Relaxed structures from a DFT study of an adlayer of NH on Sc/Si-terminated ScSi(010) (axes c < a < b)

They can include metastable forms and reference structures, such as a clean host or a free molecule. Learned potentials proposed many of the starting structures, and made any amorphous part.

A slab (H8N8Sc32Si32), relaxed in rev-vdW-DF2 with the first 32 atoms held:
80
Lattice="10.8048 0 0 -0.896 10.7675 0 0 0 25" pbc="T T F"
Sc 0.619 0.673 6
Sc 6.022 0.673 6
Sc 3.096 3.365 6
Sc 8.499 3.365 6
Sc 0.171 6.057 6
Sc 5.574 6.057 6
Sc 2.648 8.749 6
Sc 8.051 8.749 6
Si 3.321 0.673 6.562
Si 8.723 0.673 6.562
Si 0.395 3.365 6.562
Si 5.798 3.365 6.562
Si 2.873 6.057 6.562
Si 8.275 6.057 6.562
Si -0.053 8.749 6.562
Si 5.35 8.749 6.562
Si 4.559 2.019 8.182
Si 9.961 2.019 8.182
Si 1.634 4.711 8.182
Si 7.036 4.711 8.182
Si 4.111 7.403 8.182
Si 9.514 7.403 8.182
Si 1.186 10.095 8.182
Si 6.588 10.095 8.182
Sc 1.858 2.019 8.744
Sc 7.26 2.019 8.744
Sc 4.335 4.711 8.744
Sc 9.738 4.711 8.744
Sc 1.41 7.403 8.744
Sc 6.812 7.403 8.744
Sc 3.887 10.095 8.744
Sc 9.289 10.095 8.744
Sc 9.972 2.002 10.933
Sc 7.01 4.738 10.924
Sc 1.65 4.661 10.992
Sc 4.064 7.409 11.01
Sc 9.459 7.421 10.982
Sc 1.186 10.05 10.999
Sc 4.557 2.031 11.067
Sc 6.588 10.097 11.07
Si 3.884 10.102 11.328
Si 9.299 10.105 11.332
Si 4.346 4.734 11.352
Si 9.758 4.7 11.436
Si 1.863 1.996 11.478
Si 7.272 2.015 11.535
Si 1.363 7.361 11.501
Si 6.779 7.41 11.483
Si 0.488 0.497 13.113
Si 8.545 3.492 13.057
Si 0.033 5.926 13.142
Si 2.77 8.888 13.143
Si 5.871 0.512 13.181
Si 3.157 3.507 13.157
Si 5.402 5.902 13.184
Si 8.163 8.883 13.16
Sc 8.037 6.207 13.637
Sc 3.082 0.814 13.659
Sc 8.606 0.88 13.74
Sc 0.469 3.109 13.739
Sc 5.883 3.234 13.664
Sc 2.698 6.226 13.68
Sc 5.514 8.537 13.673
Sc 0.112 8.615 13.668
N 4.239 4.67 14.244
N 3.869 10.087 14.236
N 9.249 10.057 14.225
N 6.61 1.42 14.603
N 2.407 2.616 14.614
N 9.312 2.781 14.562
N 1.982 8.044 14.617
N 7.381 8.018 14.622
H 4.278 4.687 15.278
H 3.861 10.087 15.27
H 9.305 10.098 15.259
H 8.887 3.175 15.413
H 6.332 1.089 15.535
H 2.712 3.004 15.513
H 2.303 8.405 15.523
H 7.734 8.37 15.518

A slab (H8N8Sc32Si32), relaxed in rev-vdW-DF2 with the first 32 atoms held:
80
Lattice="10.8048 0 0 -0.896 10.7675 0 0 0 25" pbc="T T F"
Sc 0.619 0.673 6
Sc 6.022 0.673 6
Sc 3.096 3.365 6
Sc 8.499 3.365 6
Sc 0.171 6.057 6
Sc 5.574 6.057 6
Sc 2.648 8.749 6
Sc 8.051 8.749 6
Si 3.321 0.673 6.562
Si 8.723 0.673 6.562
Si 0.395 3.365 6.562
Si 5.798 3.365 6.562
Si 2.873 6.057 6.562
Si 8.275 6.057 6.562
Si -0.053 8.749 6.562
Si 5.35 8.749 6.562
Si 4.559 2.019 8.182
Si 9.961 2.019 8.182
Si 1.634 4.711 8.182
Si 7.036 4.711 8.182
Si 4.111 7.403 8.182
Si 9.514 7.403 8.182
Si 1.186 10.095 8.182
Si 6.588 10.095 8.182
Sc 1.858 2.019 8.744
Sc 7.26 2.019 8.744
Sc 4.335 4.711 8.744
Sc 9.738 4.711 8.744
Sc 1.41 7.403 8.744
Sc 6.812 7.403 8.744
Sc 3.887 10.095 8.744
Sc 9.289 10.095 8.744
Sc 4.553 2.066 10.884
Sc 1.591 4.714 10.893
Sc 9.505 7.369 10.879
Sc 6.62 10.096 10.902
Sc 9.974 2.003 11.061
Sc 7.004 4.719 11.063
Sc 4.096 7.455 11.119
Sc 1.238 10.101 11.114
Si 1.86 2.019 11.401
Si 4.306 4.768 11.444
Si 1.403 7.409 11.433
Si 6.796 7.397 11.4
Si 9.351 10.081 11.437
Si 7.274 1.991 11.451
Si 9.679 4.663 11.486
Si 3.951 10.145 11.558
Si 3.035 3.395 12.91
Si 0.151 6.054 12.94
Si 8.07 8.702 12.875
Si 6.063 0.841 13.134
Si 0.679 0.716 13.253
Si 8.382 3.29 13.284
Si 5.572 6.176 13.268
Si 2.611 8.746 13.303
Sc 8.805 0.5 13.71
Sc 3.373 0.766 13.733
Sc 5.594 3.499 13.653
Sc 2.831 5.98 13.729
Sc -0.153 8.705 13.718
Sc 0.334 3.457 13.759
Sc 8.35 6.051 13.753
Sc 5.413 8.938 13.82
N 1.583 1.774 14.487
N 6.556 7.178 14.477
N 1.662 7.7 14.496
N 6.941 0.09 14.573
N 9.282 4.25 14.648
N 4.672 5.204 14.597
N 3.45 9.77 14.57
N 9.729 10.47 14.568
H 6.486 0.445 15.421
H 1.397 1.562 15.48
H 8.938 3.889 15.549
H 4.943 5.496 15.545
H 6.412 6.973 15.479
H 1.835 7.894 15.495
H 3.219 9.514 15.54
H -0.831 10.751 15.527

A slab (H10N10Sc32Si32), relaxed in rev-vdW-DF2 with the first 32 atoms held:
84
Lattice="10.8048 0 0 -0.896 10.7675 0 0 0 25" pbc="T T F"
Sc 0.619 0.673 6
Sc 6.022 0.673 6
Sc 3.096 3.365 6
Sc 8.499 3.365 6
Sc 0.171 6.057 6
Sc 5.574 6.057 6
Sc 2.648 8.749 6
Sc 8.051 8.749 6
Si 3.321 0.673 6.562
Si 8.723 0.673 6.562
Si 0.395 3.365 6.562
Si 5.798 3.365 6.562
Si 2.873 6.057 6.562
Si 8.275 6.057 6.562
Si -0.053 8.749 6.562
Si 5.35 8.749 6.562
Si 4.559 2.019 8.182
Si 9.961 2.019 8.182
Si 1.634 4.711 8.182
Si 7.036 4.711 8.182
Si 4.111 7.403 8.182
Si 9.514 7.403 8.182
Si 1.186 10.095 8.182
Si 6.588 10.095 8.182
Sc 1.858 2.019 8.744
Sc 7.26 2.019 8.744
Sc 4.335 4.711 8.744
Sc 9.738 4.711 8.744
Sc 1.41 7.403 8.744
Sc 6.812 7.403 8.744
Sc 3.887 10.095 8.744
Sc 9.289 10.095 8.744
Sc 10.11 1.886 10.923
Sc 1.583 4.677 10.878
Sc 9.407 7.327 10.893
Sc 6.6 10.138 10.879
Sc 4.629 2.126 10.96
Sc 6.961 4.752 10.966
Sc 3.989 7.503 11.027
Sc 1.218 10.036 11.092
Si 6.72 7.444 11.349
Si 1.935 1.963 11.423
Si 4.305 4.852 11.444
Si 9.322 10.005 11.437
Si 7.473 2.084 11.503
Si 1.321 7.323 11.509
Si 3.919 10.155 11.506
Si 9.675 4.526 11.597
Si 3.064 3.465 12.836
Si 6.09 0.896 12.927
Si 7.919 8.697 12.907
Si -0.057 5.979 13.063
Si 5.375 6.334 13.134
Si 0.816 0.537 13.245
Si 2.532 8.867 13.334
Si 8.329 3.435 13.352
Sc 8.021 6.133 13.611
Sc 8.872 0.55 13.723
Sc -0.212 8.635 13.671
Sc 5.339 9.084 13.718
Sc 0.491 3.209 13.756
Sc 2.616 6.003 13.844
Sc 3.655 1.096 14.241
Sc 5.407 3.687 14.249
N 6.888 0.316 14.427
N 9.378 2.506 14.47
N 0.663 5.177 14.516
N 1.601 7.832 14.523
N 9.721 10.35 14.507
N 1.6 1.558 14.561
N 3.443 9.804 14.577
N 7.459 4.362 14.655
N 4.536 5.634 14.664
H 6.384 0.742 15.225
H 0.321 5.608 15.382
H 1.262 1.344 15.509
N 4.745 2.247 15.505
H 9.128 2.678 15.454
H 4.954 6.052 15.506
H 1.765 8.056 15.515
H 3.302 9.494 15.549
H -0.879 10.582 15.488
H 7.787 4.167 15.613
H 4.529 2.409 16.497

A slab (H10N10Sc32Si32), relaxed in rev-vdW-DF2 with the first 32 atoms held:
84
Lattice="10.8048 0 0 -0.896 10.7675 0 0 0 25" pbc="T T F"
Sc 0.619 0.673 6
Sc 6.022 0.673 6
Sc 3.096 3.365 6
Sc 8.499 3.365 6
Sc 0.171 6.057 6
Sc 5.574 6.057 6
Sc 2.648 8.749 6
Sc 8.051 8.749 6
Si 3.321 0.673 6.562
Si 8.723 0.673 6.562
Si 0.395 3.365 6.562
Si 5.798 3.365 6.562
Si 2.873 6.057 6.562
Si 8.275 6.057 6.562
Si -0.053 8.749 6.562
Si 5.35 8.749 6.562
Si 4.559 2.019 8.182
Si 9.961 2.019 8.182
Si 1.634 4.711 8.182
Si 7.036 4.711 8.182
Si 4.111 7.403 8.182
Si 9.514 7.403 8.182
Si 1.186 10.095 8.182
Si 6.588 10.095 8.182
Sc 1.858 2.019 8.744
Sc 7.26 2.019 8.744
Sc 4.335 4.711 8.744
Sc 9.738 4.711 8.744
Sc 1.41 7.403 8.744
Sc 6.812 7.403 8.744
Sc 3.887 10.095 8.744
Sc 9.289 10.095 8.744
Sc 4.601 2.108 10.877
Sc 1.596 4.691 10.875
Sc 9.447 7.341 10.947
Sc 6.616 10.141 10.874
Sc 10.053 1.911 10.973
Sc 6.986 4.774 11.005
Sc 4.044 7.483 11.098
Sc 1.241 10.044 11.114
Si 1.908 1.962 11.409
Si 4.306 4.806 11.396
Si 6.712 7.433 11.406
Si 9.352 10.04 11.415
Si 7.341 2.083 11.528
Si 9.682 4.584 11.453
Si 1.388 7.357 11.522
Si 3.946 10.165 11.522
Si 3.112 3.403 12.828
Si 7.997 8.749 12.818
Si 0.023 5.954 12.929
Si 6.052 0.887 13.07
Si 8.561 3.339 13.197
Si 0.725 0.497 13.285
Si 5.386 6.251 13.258
Si 2.548 8.824 13.353
Sc 8.836 0.477 13.688
Sc 3.383 0.848 13.698
Sc 0.606 3.239 13.684
Sc 5.721 3.602 13.72
Sc 2.598 5.961 13.842
Sc 5.4 9.031 13.821
Sc 8.13 6.254 14.115
Sc -0.426 8.406 14.216
N 6.941 0.27 14.537
N 0.603 5.185 14.458
N 4.485 5.202 14.509
N 3.478 9.858 14.539
N 1.582 1.57 14.567
N 7.67 4.095 14.587
N 6.243 7.239 14.566
N 1.684 7.826 14.578
N 9.666 10.395 14.61
H 0.127 5.674 15.24
H 6.471 0.57 15.398
N 9.354 7.16 15.448
H 1.39 1.308 15.541
H 8.012 3.742 15.493
H 4.765 5.374 15.486
H 6 6.979 15.533
H 3.27 9.671 15.531
H 1.943 8.008 15.559
H 9.863 10.735 15.561
H 9.014 7.474 16.367

A slab (H10N10Sc32Si32), relaxed in rev-vdW-DF2 with the first 32 atoms held:
84
Lattice="10.8048 0 0 -0.896 10.7675 0 0 0 25" pbc="T T F"
Sc 0.619 0.673 6
Sc 6.022 0.673 6
Sc 3.096 3.365 6
Sc 8.499 3.365 6
Sc 0.171 6.057 6
Sc 5.574 6.057 6
Sc 2.648 8.749 6
Sc 8.051 8.749 6
Si 3.321 0.673 6.562
Si 8.723 0.673 6.562
Si 0.395 3.365 6.562
Si 5.798 3.365 6.562
Si 2.873 6.057 6.562
Si 8.275 6.057 6.562
Si -0.053 8.749 6.562
Si 5.35 8.749 6.562
Si 4.559 2.019 8.182
Si 9.961 2.019 8.182
Si 1.634 4.711 8.182
Si 7.036 4.711 8.182
Si 4.111 7.403 8.182
Si 9.514 7.403 8.182
Si 1.186 10.095 8.182
Si 6.588 10.095 8.182
Sc 1.858 2.019 8.744
Sc 7.26 2.019 8.744
Sc 4.335 4.711 8.744
Sc 9.738 4.711 8.744
Sc 1.41 7.403 8.744
Sc 6.812 7.403 8.744
Sc 3.887 10.095 8.744
Sc 9.289 10.095 8.744
Sc 10.124 1.933 10.935
Sc 1.573 4.68 10.878
Sc 6.97 4.752 10.897
Sc 9.405 7.335 10.911
Sc 6.601 10.151 10.899
Sc 4.64 2.086 10.968
Sc 3.973 7.497 10.973
Sc 1.257 10.056 11.092
Si 4.292 4.813 11.358
Si 6.667 7.409 11.4
Si 9.386 10.073 11.402
Si 1.952 1.983 11.457
Si 1.32 7.336 11.514
Si 3.947 10.132 11.502
Si 7.462 2.125 11.572
Si 9.668 4.569 11.588
Si 7.968 8.751 12.781
Si 6.143 0.8 12.941
Si 3.13 3.506 12.867
Si 5.305 6.171 13.031
Si -0.085 5.993 13.107
Si 0.857 0.535 13.24
Si 2.621 8.883 13.327
Si 8.5 3.434 13.36
Sc -0.101 8.639 13.639
Sc 8.915 0.635 13.699
Sc 2.596 6.055 13.702
Sc 7.883 6.235 13.742
Sc 0.595 3.218 13.785
Sc 5.47 8.98 13.819
Sc 5.637 3.522 13.93
Sc 3.707 1.114 14.246
N 6.971 0.26 14.443
N 9.496 2.517 14.534
N 0.714 5.2 14.519
N 1.686 7.861 14.538
N 7.491 8.187 14.473
N 9.712 10.316 14.462
N 1.64 1.513 14.594
N 7.547 4.339 14.594
N 3.538 9.821 14.565
H 6.485 0.689 15.249
H 7.94 8.742 15.21
N 4.867 2.332 15.385
H 0.412 5.63 15.4
H 9.905 10.549 15.447
H 1.27 1.286 15.527
H 9.242 2.697 15.516
H 1.874 8.095 15.522
H 3.374 9.53 15.54
H 7.775 4.098 15.566
H 4.627 2.633 16.339

A slab (H10N10Sc32Si32), relaxed in rev-vdW-DF2 with the first 32 atoms held:
84
Lattice="10.8048 0 0 -0.896 10.7675 0 0 0 25" pbc="T T F"
Sc 0.619 0.673 6
Sc 6.022 0.673 6
Sc 3.096 3.365 6
Sc 8.499 3.365 6
Sc 0.171 6.057 6
Sc 5.574 6.057 6
Sc 2.648 8.749 6
Sc 8.051 8.749 6
Si 3.321 0.673 6.562
Si 8.723 0.673 6.562
Si 0.395 3.365 6.562
Si 5.798 3.365 6.562
Si 2.873 6.057 6.562
Si 8.275 6.057 6.562
Si -0.053 8.749 6.562
Si 5.35 8.749 6.562
Si 4.559 2.019 8.182
Si 9.961 2.019 8.182
Si 1.634 4.711 8.182
Si 7.036 4.711 8.182
Si 4.111 7.403 8.182
Si 9.514 7.403 8.182
Si 1.186 10.095 8.182
Si 6.588 10.095 8.182
Sc 1.858 2.019 8.744
Sc 7.26 2.019 8.744
Sc 4.335 4.711 8.744
Sc 9.738 4.711 8.744
Sc 1.41 7.403 8.744
Sc 6.812 7.403 8.744
Sc 3.887 10.095 8.744
Sc 9.289 10.095 8.744
Sc 10.094 1.935 10.937
Sc 1.571 4.66 10.891
Sc 6.963 4.75 10.948
Sc 9.427 7.347 10.914
Sc 6.616 10.159 10.895
Sc 4.65 2.06 10.961
Sc 3.98 7.491 11.008
Sc 1.267 10.029 11.102
Si 1.942 1.955 11.431
Si 4.279 4.793 11.383
Si 6.723 7.467 11.365
Si 9.39 10.072 11.382
Si 7.417 2.108 11.537
Si 1.327 7.307 11.531
Si 3.953 10.153 11.493
Si 9.666 4.574 11.617
Si 7.99 8.771 12.824
Si 3.107 3.417 12.857
Si 6.162 0.802 13.006
Si 5.355 6.179 12.965
Si -0.085 5.995 13.14
Si 0.804 0.536 13.204
Si 2.642 8.87 13.344
Si 8.366 3.464 13.357
Sc 8.897 0.682 13.599
Sc -0.077 8.656 13.643
Sc 7.947 6.257 13.722
Sc 5.426 8.927 13.706
Sc 0.516 3.191 13.774
Sc 2.642 6.004 13.844
Sc 3.754 1.043 14.32
Sc 5.46 3.623 14.279
N 9.639 10.304 14.43
N 1.623 1.487 14.532
N 9.393 2.529 14.516
N 0.712 5.166 14.536
N 7.366 8.201 14.49
N 7.479 4.389 14.646
N 4.626 5.671 14.581
N 1.701 7.844 14.55
N 3.62 9.759 14.625
H 7.868 8.681 15.247
H 0.39 5.566 15.425
H 5.08 6.104 15.397
H 9.817 10.573 15.409
H 1.28 1.296 15.485
H 9.123 2.689 15.498
H 1.865 8.073 15.541
N 4.728 2.282 15.58
H 7.835 4.223 15.599
H 3.457 9.396 15.576
H 5.149 1.991 16.471

A slab (H12N12Sc32Si32), relaxed in rev-vdW-DF2 with the first 32 atoms held:
88
Lattice="10.8048 0 0 -0.896 10.7675 0 0 0 25" pbc="T T F"
Sc 0.619 0.673 6
Sc 6.022 0.673 6
Sc 3.096 3.365 6
Sc 8.499 3.365 6
Sc 0.171 6.057 6
Sc 5.574 6.057 6
Sc 2.648 8.749 6
Sc 8.051 8.749 6
Si 3.321 0.673 6.562
Si 8.723 0.673 6.562
Si 0.395 3.365 6.562
Si 5.798 3.365 6.562
Si 2.873 6.057 6.562
Si 8.275 6.057 6.562
Si -0.053 8.749 6.562
Si 5.35 8.749 6.562
Si 4.559 2.019 8.182
Si 9.961 2.019 8.182
Si 1.634 4.711 8.182
Si 7.036 4.711 8.182
Si 4.111 7.403 8.182
Si 9.514 7.403 8.182
Si 1.186 10.095 8.182
Si 6.588 10.095 8.182
Sc 1.858 2.019 8.744
Sc 7.26 2.019 8.744
Sc 4.335 4.711 8.744
Sc 9.738 4.711 8.744
Sc 1.41 7.403 8.744
Sc 6.812 7.403 8.744
Sc 3.887 10.095 8.744
Sc 9.289 10.095 8.744
Sc 10.141 1.853 10.891
Sc 4.617 2.154 10.944
Sc 1.57 4.691 10.862
Sc 6.974 4.768 10.91
Sc 9.384 7.334 10.945
Sc 6.603 10.16 10.862
Sc 3.991 7.514 11.104
Sc 1.254 10.031 11.113
Si 1.94 1.947 11.403
Si 9.367 10.019 11.403
Si 7.485 2.111 11.463
Si 9.664 4.479 11.463
Si 4.336 4.848 11.483
Si 1.323 7.331 11.523
Si 6.675 7.391 11.483
Si 3.951 10.187 11.523
Si 2.992 3.483 12.793
Si 7.925 8.843 12.794
Si 6.07 1.013 12.911
Si -0.164 5.98 12.912
Si 8.347 3.505 13.229
Si 0.831 0.478 13.279
Si 5.035 6.553 13.434
Si 2.397 8.981 13.424
Sc 8.871 0.636 13.704
Sc 0.445 3.22 13.703
Sc 2.374 5.983 13.865
Sc 5.382 9.252 13.866
Sc 3.596 1.14 14.192
Sc 5.275 3.671 14.186
Sc 7.926 6.552 14.185
Sc -0.496 8.435 14.192
N 6.872 0.479 14.427
N 9.315 2.614 14.429
N 7.326 4.444 14.352
N 0.436 5.225 14.427
N 1.561 1.597 14.547
N 9.685 10.425 14.547
N 1.594 7.893 14.593
N 3.414 9.871 14.594
N 4.252 5.483 14.688
N 6.037 7.422 14.688
H 6.366 0.937 15.209
H -0.062 5.691 15.21
H 7.582 4.205 15.325
H 9.063 2.849 15.399
H 1.26 1.402 15.512
N 4.682 2.274 15.497
N 9.27 7.258 15.497
H 9.854 10.74 15.512
H 1.845 8.052 15.579
H 3.275 9.608 15.58
H 4.46 5.734 15.663
H 5.804 7.194 15.664
H 4.479 2.373 16.499
H 9.15 7.455 16.498

A slab (H12N12Sc32Si32), relaxed in rev-vdW-DF2 with the first 32 atoms held:
88
Lattice="10.8048 0 0 -0.896 10.7675 0 0 0 25" pbc="T T F"
Sc 0.619 0.673 6
Sc 6.022 0.673 6
Sc 3.096 3.365 6
Sc 8.499 3.365 6
Sc 0.171 6.057 6
Sc 5.574 6.057 6
Sc 2.648 8.749 6
Sc 8.051 8.749 6
Si 3.321 0.673 6.562
Si 8.723 0.673 6.562
Si 0.395 3.365 6.562
Si 5.798 3.365 6.562
Si 2.873 6.057 6.562
Si 8.275 6.057 6.562
Si -0.053 8.749 6.562
Si 5.35 8.749 6.562
Si 4.559 2.019 8.182
Si 9.961 2.019 8.182
Si 1.634 4.711 8.182
Si 7.036 4.711 8.182
Si 4.111 7.403 8.182
Si 9.514 7.403 8.182
Si 1.186 10.095 8.182
Si 6.588 10.095 8.182
Sc 1.858 2.019 8.744
Sc 7.26 2.019 8.744
Sc 4.335 4.711 8.744
Sc 9.738 4.711 8.744
Sc 1.41 7.403 8.744
Sc 6.812 7.403 8.744
Sc 3.887 10.095 8.744
Sc 9.289 10.095 8.744
Sc 10.112 1.946 10.929
Sc 4.637 2.076 10.925
Sc 1.589 4.628 10.861
Sc 6.982 4.771 10.926
Sc 9.402 7.367 10.921
Sc 6.611 10.178 10.898
Sc 3.947 7.501 10.995
Sc 1.249 9.995 11.093
Si 4.277 4.776 11.327
Si 6.687 7.483 11.348
Si 1.944 1.923 11.44
Si 9.372 10.076 11.396
Si 7.472 2.139 11.521
Si 3.94 10.145 11.503
Si 1.271 7.263 11.595
Si 9.694 4.653 11.716
Si 3.123 3.425 12.8
Si 5.358 6.163 12.84
Si 7.942 8.759 12.821
Si 6.101 0.902 12.906
Si 0.821 0.447 13.225
Si 2.619 8.85 13.334
Si 8.431 3.444 13.362
Si 0.04 5.877 13.376
Sc 8.865 0.64 13.683
Sc -0.131 8.545 13.728
Sc 0.626 3.096 13.795
Sc 2.776 5.98 13.808
Sc 7.977 6.268 13.77
Sc 5.4 9.119 13.802
Sc 3.663 1.08 14.233
Sc 5.46 3.653 14.189
N 6.903 0.37 14.423
N 7.218 8.169 14.44
N 9.627 10.247 14.437
N 9.464 2.523 14.5
N 4.78 5.75 14.528
N 1.759 7.784 14.524
N 1.595 1.395 14.611
N 7.484 4.332 14.596
N 1.015 4.985 14.603
N 9.838 6.754 14.58
N 3.491 9.818 14.593
H 6.398 0.793 15.224
H 7.75 8.563 15.228
H 5.283 6.218 15.292
H 9.78 10.465 15.433
H 1.237 1.141 15.54
N 4.759 2.266 15.479
H 9.2 2.671 15.484
H 1.922 7.985 15.521
H 7.8 4.14 15.557
H 0.768 5.27 15.557
H 10.098 6.542 15.551
H 3.313 9.522 15.563
H 4.541 2.433 16.47

A slab (H12N12Sc32Si32), relaxed in rev-vdW-DF2 with the first 32 atoms held:
88
Lattice="10.8048 0 0 -0.896 10.7675 0 0 0 25" pbc="T T F"
Sc 0.619 0.673 6
Sc 6.022 0.673 6
Sc 3.096 3.365 6
Sc 8.499 3.365 6
Sc 0.171 6.057 6
Sc 5.574 6.057 6
Sc 2.648 8.749 6
Sc 8.051 8.749 6
Si 3.321 0.673 6.562
Si 8.723 0.673 6.562
Si 0.395 3.365 6.562
Si 5.798 3.365 6.562
Si 2.873 6.057 6.562
Si 8.275 6.057 6.562
Si -0.053 8.749 6.562
Si 5.35 8.749 6.562
Si 4.559 2.019 8.182
Si 9.961 2.019 8.182
Si 1.634 4.711 8.182
Si 7.036 4.711 8.182
Si 4.111 7.403 8.182
Si 9.514 7.403 8.182
Si 1.186 10.095 8.182
Si 6.588 10.095 8.182
Sc 1.858 2.019 8.744
Sc 7.26 2.019 8.744
Sc 4.335 4.711 8.744
Sc 9.738 4.711 8.744
Sc 1.41 7.403 8.744
Sc 6.812 7.403 8.744
Sc 3.887 10.095 8.744
Sc 9.289 10.095 8.744
Sc 9.908 1.969 10.896
Sc 1.729 4.616 10.938
Sc 7.081 4.78 10.899
Sc 9.613 7.37 10.892
Sc 4.184 7.454 10.898
Sc 6.463 10.174 10.947
Sc 1.107 10.066 10.993
Sc 4.473 2.044 11.079
Si 7.149 2.037 11.417
Si 9.832 4.66 11.356
Si 1.525 7.288 11.361
Si 1.781 1.996 11.492
Si 4.392 4.709 11.476
Si 6.984 7.514 11.524
Si 3.849 10.133 11.469
Si 9.108 10.002 11.595
Si 8.53 3.408 12.801
Si 0.271 5.988 12.851
Si 5.622 6.222 12.884
Si 2.605 8.677 12.862
Si 0.433 0.662 12.951
Si 5.763 0.906 13.248
Si 3.111 3.223 13.289
Si 7.968 8.754 13.35
Sc 8.5 0.751 13.737
Sc 5.844 3.67 13.737
Sc 8.378 5.933 13.747
Sc 2.895 5.974 13.72
Sc -0.03 8.722 13.779
Sc 5.101 8.938 13.791
Sc 0.305 3.303 13.872
Sc 2.893 0.335 14.188
N 9.073 4.017 14.435
N 6.387 5.751 14.441
N 3.196 7.966 14.416
N 10.431 1.2 14.462
N 6.805 1.897 14.459
N 3.959 4.314 14.511
N 0.884 5.493 14.455
N 2.188 2.326 14.569
N 8.979 7.829 14.551
N 6.973 9.614 14.588
N 4.06 10.705 14.551
H 8.608 3.52 15.205
H 2.68 8.429 15.184
H 0.125 0.789 15.265
H 0.403 5.894 15.273
H 5.882 6.023 15.291
N 0.889 9.776 15.273
H 6.615 1.664 15.446
H 5.315 0.106 15.5
H 2.379 2.639 15.532
H 3.731 4.101 15.491
H 8.72 8.043 15.522
H 7.251 9.445 15.565
H 0.738 9.665 16.283

A slab (H12N12Sc32Si32), relaxed in rev-vdW-DF2 with the first 32 atoms held:
88
Lattice="10.8048 0 0 -0.896 10.7675 0 0 0 25" pbc="T T F"
Sc 0.619 0.673 6
Sc 6.022 0.673 6
Sc 3.096 3.365 6
Sc 8.499 3.365 6
Sc 0.171 6.057 6
Sc 5.574 6.057 6
Sc 2.648 8.749 6
Sc 8.051 8.749 6
Si 3.321 0.673 6.562
Si 8.723 0.673 6.562
Si 0.395 3.365 6.562
Si 5.798 3.365 6.562
Si 2.873 6.057 6.562
Si 8.275 6.057 6.562
Si -0.053 8.749 6.562
Si 5.35 8.749 6.562
Si 4.559 2.019 8.182
Si 9.961 2.019 8.182
Si 1.634 4.711 8.182
Si 7.036 4.711 8.182
Si 4.111 7.403 8.182
Si 9.514 7.403 8.182
Si 1.186 10.095 8.182
Si 6.588 10.095 8.182
Sc 1.858 2.019 8.744
Sc 7.26 2.019 8.744
Sc 4.335 4.711 8.744
Sc 9.738 4.711 8.744
Sc 1.41 7.403 8.744
Sc 6.812 7.403 8.744
Sc 3.887 10.095 8.744
Sc 9.289 10.095 8.744
Sc 9.999 2.094 10.872
Sc 1.693 4.704 10.885
Sc 7.111 4.731 10.913
Sc 4.078 7.306 10.912
Sc 1.139 10.044 10.894
Sc 4.673 1.882 10.955
Sc 9.436 7.509 10.96
Sc 6.501 10.139 11.072
Si 1.936 1.995 11.325
Si 4.421 4.595 11.354
Si 6.783 7.464 11.385
Si 9.175 10.152 11.439
Si 7.314 2.072 11.49
Si 9.822 4.873 11.592
Si 3.79 9.964 11.587
Si 1.349 7.37 11.714
Si 0.679 0.712 12.757
Si 3.217 3.225 12.826
Si 5.581 5.966 12.823
Si 8.618 3.452 13.027
Si 7.819 8.837 13.198
Si 6.115 0.664 13.263
Si 0.206 6.071 13.372
Si 2.435 8.704 13.354
Sc 0.551 3.312 13.591
Sc 8.229 6.17 13.707
Sc 5.126 8.661 13.727
Sc 3.363 0.652 13.792
Sc 8.952 0.816 13.75
Sc 3.074 5.836 13.768
Sc -0.344 8.868 13.759
Sc 5.916 3.402 13.863
N 0.327 1.387 14.391
N 5.035 5.315 14.444
N 6.907 7.733 14.421
N 7.091 1.59 14.503
N 3.724 2.682 14.458
N 7.941 4.239 14.503
N 4.285 10.485 14.516
N 1.194 5.094 14.568
N 10.035 6.942 14.605
N 3.358 7.748 14.556
N 1.462 9.646 14.586
N 8.698 9.734 14.555
H 0.646 0.812 15.178
H 5.456 5.874 15.195
H 3.301 3.175 15.255
H 8.278 3.795 15.365
H 7.132 7.906 15.413
H 6.894 1.336 15.482
H 0.936 5.294 15.543
H 3.147 8.012 15.526
H 1.756 9.4 15.54
H 8.468 9.398 15.497
H 4.467 10.746 15.495
H -0.546 6.723 15.586
